Relaxed surfaces of Pb2Se11 (P21212)

Miller indices refer to the conventional cell with roughly a = 36.2 Å, b = 4.8 Å, c = 4.2 Å. A slab's termination, or an adsorbate's site, needn't be the most stable one. Unless it was free, the lattice is the bulk crystal's, which may come from another functional.

A (100) slab (4 Pb and 22 Se atoms), relaxed in r2SCAN+rVV10 with the first 19 atoms held:
26
Lattice="4.1707 0 0 0 4.8917 0 0 0 48.022" pbc="T T F"
Se 3.718 0.103 12.055
Se 1.024 1.776 12.927
Pb 3.134 3.093 15.529
Se 1.031 0.177 15.745
Se 3.14 2.623 18.327
Pb 1.037 0.648 18.544
Se 3.146 4.222 21.146
Se 0.453 2.549 22.018
Se 3.151 0.923 22.927
Se 1.053 4.097 25.095
Se 2.52 2.446 25.979
Se 1.053 0.794 26.863
Se 3.151 3.968 29.032
Se 0.453 2.343 29.94
Se 3.146 0.67 30.812
Pb 1.037 4.244 33.414
Se 3.14 2.269 33.631
Se 1.031 4.715 36.213
Pb 3.134 1.798 36.43
Se 3.097 3.218 7.222
Se 1.655 4.886 8.07
Se 3.119 1.642 8.978
Se 1.021 3.368 11.147
Se 1.01 3.144 39.044
Se 3.706 4.816 39.93
Se 0.976 1.564 40.818

A (501) slab (12 Pb and 66 Se atoms), relaxed in r2SCAN+rVV10 with the first 26 atoms held:
78
Lattice="4.8917 0 0 0 41.4058 0 0 0 24.7483" pbc="T T F"
Se 0.177 8.192 10.813
Se 2.269 28.883 10.833
Se 4.788 36.111 10.888
Se 0 40.574 11.098
Se 0.103 3.65 11.276
Se 3.116 34.614 11.726
Se 4.222 13.892 11.757
Se 4.097 18.359 11.938
Se 3.24 39.072 11.921
Se 3.369 2.124 12.09
Se 3.968 22.803 12.13
Pb 0.648 10.607 12.227
Pb 1.798 31.304 12.238
Pb 3.093 6.945 12.521
Pb 4.244 27.654 12.51
Se 1.523 36.155 12.618
Se 0.923 15.428 12.658
Se 0.794 19.886 12.828
Se 1.651 40.599 12.811
Se 1.776 3.66 12.991
Se 0.67 24.344 13.023
Se 2.549 13.902 13.473
Se 2.446 18.384 13.65
Se 2.623 9.361 13.935
Se 2.343 22.847 13.86
Se 4.715 30.075 13.915
Se 0.318 10.091 7.198
Se 2.143 30.726 7.22
Se 4.808 38.329 7.33
Se 0.045 1.328 7.41
Se 0.151 5.796 7.662
Se 4.134 16.225 8.078
Se 3.143 36.868 8.076
Se 4.05 20.683 8.249
Se 3.262 41.319 8.238
Se 3.399 4.293 8.399
Se 3.95 25.018 8.497
Pb 2.133 32.981 8.626
Pb 3.055 9.058 8.725
Pb 0.297 12.292 8.671
Pb 4.303 29.719 8.719
Se 0.88 17.644 8.989
Se 1.542 38.34 9.046
Se 1.651 1.414 9.143
Se 0.793 22.11 9.169
Se 1.788 5.8 9.361
Se 0.694 26.488 9.393
Se 2.502 16.095 9.781
Se 2.436 20.584 9.963
Se 2.639 11.526 10.228
Se 2.359 24.984 10.23
Se 4.686 32.184 10.154
Se 0.193 6.026 14.52
Se 4.805 33.974 14.518
Se 2.24 26.774 14.594
Se 4.882 38.374 14.785
Se 0.056 1.457 14.968
Se 4.234 11.752 15.387
Se 3.14 32.47 15.355
Se 4.097 16.138 15.605
Se 3.239 36.848 15.579
Se 3.988 20.618 15.702
Se 3.326 41.314 15.759
Pb 0.609 8.494 16.023
Pb 1.857 29.239 16.03
Pb 2.743 5.26 16.078
Pb 4.579 25.977 16.122
Se 0.953 13.259 16.35
Se 1.504 33.94 16.251
Se 0.816 17.638 16.51
Se 1.604 38.275 16.5
Se 1.688 1.327 16.67
Se 0.697 22.09 16.672
Se 2.597 11.757 17.086
Se 2.49 16.224 17.339
Se 2.363 20.629 17.418
Se 4.589 28.232 17.528
Se 2.764 7.461 17.551

A (100) slab (4 Pb and 22 Se atoms), relaxed in r2SCAN+rVV10 with the first 18 atoms held:
26
Lattice="4.1707 0 0 0 4.8917 0 0 0 47.5892" pbc="T T F"
Se 1.651 0 12.043
Se 3.118 1.651 12.927
Se 1.019 3.369 15.096
Se 3.718 0.103 16.005
Se 1.024 1.776 16.876
Pb 3.134 3.093 19.478
Se 1.031 0.177 19.695
Se 3.14 2.623 22.277
Pb 1.037 0.648 22.494
Se 3.146 4.222 25.095
Se 0.453 2.549 25.967
Se 3.151 0.923 26.876
Se 1.053 4.097 29.045
Se 2.52 2.446 29.929
Se 1.053 0.794 30.812
Se 3.151 3.968 32.981
Se 0.453 2.343 33.89
Se 3.146 0.67 34.762
Se 1.006 3.085 7.237
Se 3.739 4.753 8.094
Se 1.036 1.51 8.993
Se 3.121 3.24 11.164
Pb 1.062 4.299 37.401
Se 3.16 2.297 37.581
Se 1.063 4.75 40.187
Pb 3.15 1.831 40.336

A (13 0 1) slab (20 Pb and 110 Se atoms), relaxed in r2SCAN+rVV10 with the first 64 atoms held:
130
Lattice="4.8917 0 0 0 64.9565 0 0 0 28.2305" pbc="T T F"
Se 3.968 3.127 11.6
Se 3.369 35.644 11.574
Se 3.24 28.243 11.742
Se 0 29.954 11.671
Pb 4.244 10.787 11.797
Se 4.715 15.814 11.833
Se 4.788 22.566 11.799
Pb 3.093 43.255 11.804
Se 2.623 48.273 11.846
Se 4.097 60.705 11.752
Se 3.116 20.853 11.885
Se 4.222 53.3 11.905
Se 0.67 4.111 13.084
Se 2.269 9.15 13.136
Se 1.776 36.62 13.064
Se 0.177 41.648 13.123
Se 2.343 2.398 13.17
Pb 1.798 14.178 13.172
Se 1.651 29.216 13.217
Pb 0.648 46.666 13.165
Se 0.794 61.678 13.228
Se 2.446 59.967 13.298
Se 1.523 21.838 13.369
Se 2.549 52.547 13.447
Se 0.923 54.277 13.395
Se 0.103 33.892 13.819
Se 3.369 32.162 13.871
Se 3.968 64.602 13.897
Se 3.24 24.762 14.038
Se 0 26.473 13.968
Se 4.097 57.223 14.049
Pb 4.244 7.305 14.094
Se 4.715 12.332 14.13
Se 4.788 19.085 14.096
Pb 3.093 39.773 14.1
Se 2.623 44.791 14.143
Se 3.116 17.372 14.182
Se 4.222 49.819 14.202
Se 0.67 0.63 15.381
Se 2.269 5.669 15.433
Se 1.776 33.139 15.36
Se 0.177 38.167 15.42
Pb 1.798 10.696 15.469
Se 1.651 25.735 15.513
Pb 0.648 43.185 15.462
Se 0.794 58.196 15.524
Se 2.343 63.873 15.466
Se 2.446 56.485 15.595
Se 1.523 18.356 15.666
Se 2.549 49.066 15.744
Se 0.923 50.796 15.691
Se 0.103 30.41 16.116
Se 3.369 28.681 16.168
Se 3.968 61.12 16.194
Se 3.24 21.28 16.335
Se 0 22.991 16.265
Se 4.097 53.742 16.346
Pb 4.244 3.824 16.39
Se 4.715 8.851 16.427
Se 4.788 15.603 16.393
Pb 3.093 36.292 16.397
Se 2.623 41.31 16.44
Se 3.116 13.89 16.479
Se 4.222 46.338 16.499
Pb 2.652 50.012 7.566
Se 2.189 15.915 8.506
Se 0.116 48.591 8.459
Se 3.377 39.247 9.237
Se 0.122 40.904 9.237
Se 3.97 6.635 9.298
Pb 4.295 14.284 9.426
Se 0.048 33.56 9.423
Se 3.269 31.934 9.473
Se 4.056 64.428 9.48
Se 3.152 24.521 9.622
Se 4.821 26.149 9.605
Pb 3.064 46.676 9.647
Se 2.596 51.715 9.596
Se 4.19 56.971 9.674
Se 0.694 7.638 10.697
Se 2.344 5.918 10.826
Pb 2.128 17.263 10.773
Se 1.77 40.154 10.758
Se 0.227 45.078 10.813
Pb 0.492 50.287 10.828
Se 2.278 12.629 10.884
Se 2.425 63.556 10.93
Se 0.793 0.321 10.952
Se 1.667 32.807 10.986
Se 2.557 56.126 11.143
Se 0.926 57.853 11.125
Se 1.55 25.375 11.153
Se 0.122 37.34 11.512
Se 1.779 29.673 17.605
Se 0.161 34.724 17.653
Pb 0.643 39.705 17.71
Se 2.332 60.378 17.741
Se 0.656 62.043 17.702
Se 2.244 2.073 17.8
Pb 1.762 7.171 17.765
Se 1.635 22.211 17.793
Se 1.506 14.841 17.947
Se 2.474 52.976 17.897
Se 0.794 54.64 17.866
Se 2.573 45.563 18.038
Se 0.919 47.25 18.032
Se 3.366 25.075 18.436
Se 0.107 26.802 18.411
Se 4.008 57.526 18.425
Se 3.22 17.646 18.625
Se 4.854 19.366 18.632
Se 4.137 50.108 18.62
Se 4.7 5.327 18.69
Se 4.767 12.055 18.742
Pb 4.576 0.673 18.838
Se 2.648 37.852 18.85
Se 4.237 42.771 18.795
Se 3.116 10.336 18.87
Pb 0.281 36.373 19.704
Se 1.737 25.952 19.884
Se 0.722 58.385 19.945
Se 2.39 56.755 19.977
Se 1.593 18.508 20.09
Se 0.854 50.992 20.115
Pb 1.839 3.658 20.163
Se 2.521 49.361 20.182
Se 1.502 11.337 20.271
Se 2.59 42.037 20.326
Se 0.954 43.694 20.309
Se 4.606 2.053 21.091

A (701) slab (16 Pb and 88 Se atoms), relaxed in r2SCAN+rVV10 with the first 52 atoms held:
104
Lattice="4.8917 0 0 0 46.1728 0 0 0 29.652" pbc="T T F"
Se 3.24 10.53 11.631
Se 4.097 33.604 11.647
Se 1.523 7.539 11.865
Se 0.103 16.541 11.928
Se 0.923 30.596 11.901
Se 4.715 1.332 12.197
Se 0.177 21.099 12.18
Se 2.623 24.404 12.215
Se 2.269 44.171 12.198
Se 3.369 14.906 12.494
Se 2.549 28.961 12.467
Se 3.968 37.963 12.53
Se 1.651 11.899 12.749
Se 0.794 34.973 12.764
Se 2.446 33.361 13.342
Se 4.788 5.129 13.381
Se 1.776 16.283 13.624
Pb 3.093 19.601 13.672
Se 0.67 39.346 13.652
Pb 4.244 42.696 13.663
Pb 1.798 0.17 13.963
Se 3.116 3.519 13.974
Pb 0.648 23.264 13.954
Se 4.222 26.583 14.002
Se 2.343 37.736 14.245
Se 0 9.505 14.285
Se 3.24 7.893 14.862
Se 4.097 30.966 14.878
Se 1.523 4.902 15.096
Se 0.923 27.959 15.132
Se 0.103 13.904 15.159
Se 0.177 18.462 15.411
Se 2.623 21.766 15.446
Se 2.269 41.534 15.429
Se 4.715 44.867 15.428
Se 3.369 12.269 15.725
Se 2.549 26.324 15.698
Se 3.968 35.326 15.761
Se 1.651 9.262 15.98
Se 0.794 32.335 15.995
Se 4.788 2.492 16.612
Se 2.446 30.723 16.573
Se 1.776 13.645 16.855
Pb 3.093 16.964 16.903
Se 0.67 36.709 16.883
Pb 4.244 40.058 16.894
Se 3.116 0.882 17.205
Pb 0.648 20.627 17.185
Se 4.222 23.945 17.234
Pb 1.798 43.705 17.195
Se 0 6.867 17.516
Se 2.343 35.099 17.477
Pb 2.691 24.782 7.565
Se 4.043 36.541 8.381
Se 0.111 19.21 8.703
Se 0.17 23.699 8.849
Se 2.166 0.426 8.984
Se 2.639 26.989 9.019
Se 3.365 17.638 9.219
Se 3.954 40.727 9.276
Se 0.781 37.795 9.527
Se 2.409 36.136 10.018
Se 4.79 7.785 10.169
Pb 4.296 45.33 10.321
Se 1.757 18.978 10.386
Se 0.703 42.041 10.366
Pb 3.066 22.261 10.511
Pb 0.511 26.036 10.621
Se 3.125 6.226 10.696
Pb 2.123 2.392 10.751
Se 4.192 29.298 10.775
Se 0.024 12.072 11.041
Se 2.368 40.441 10.992
Se 3.231 5.241 18.064
Se 4.084 28.236 18.148
Se 1.517 2.258 18.336
Se 0.091 11.161 18.419
Se 0.909 25.313 18.398
Se 0.15 15.818 18.548
Se 4.784 42.159 18.634
Se 2.63 19.142 18.834
Se 2.279 38.816 18.794
Se 2.568 23.723 18.939
Se 3.352 9.524 18.974
Se 4 32.599 18.963
Se 1.626 6.541 19.202
Se 0.804 29.556 19.295
Se 4.837 45.91 19.845
Se 2.477 28.011 19.866
Se 1.725 10.811 20.078
Pb 0.284 17.944 20.106
Se 0.712 33.892 20.154
Pb 4.614 37.797 20.195
Se 3.177 44.293 20.455
Se 4.274 21.395 20.563
Pb 1.892 41.039 20.588
Se 2.377 32.33 20.661
Se 4.827 4.032 20.823
Se 3.204 2.37 21.323
Se 0.984 22.804 21.643
Se 1.529 45.585 21.556
Se 4.631 39.803 21.926
Se 2.637 21.289 22.26
Se 1.571 3.627 22.46
